Relaxed structures: Pnma MoO3(100) on P4/nmm SnO(001)

1 cell of MoO3(100) on 1 of SnO(001), with [001] along [100]; the film is strained by +3.0% and −2.7% in the plane and −0.6% along its normal. The learned potential PET-MAD placed the film on the substrate, for up to three pairs of terminations. DFT then relaxed up to 6 Å on each side of the interface, with the rest of the substrate held and the rest of the film rigid, and the same atoms of each slab alone.

The strained slab of Pnma MoO3(100) alone (6 Mo and 18 O atoms), relaxed in r2SCAN+rVV10:
24
Lattice="3.7972 0 0 0 3.7972 0 0 0 33.6" pbc="T T F"
O 3.796 1.903 7.011
Mo 3.682 1.908 8.671
O 1.935 1.836 8.935
O 0.092 3.754 9.152
O 0.111 1.855 11.041
O 2.062 3.738 11.255
Mo 0.32 0.017 11.522
O 0.206 0.01 13.187
O 2.097 1.901 13.781
Mo 2.206 1.901 15.451
O 0.151 2.008 15.711
O 1.999 0.064 15.93
O 1.972 1.957 17.813
O 0.021 0.023 18.035
Mo 1.764 0.098 18.293
O 1.873 0.098 19.961
O 3.761 1.993 20.537
Mo 3.651 1.996 22.203
O 1.906 1.978 22.475
O 0.052 0.083 22.674
O 0.051 1.989 24.576
O 2.002 0.103 24.798
Mo 0.251 0.055 25.064
O 0.139 0.062 26.725
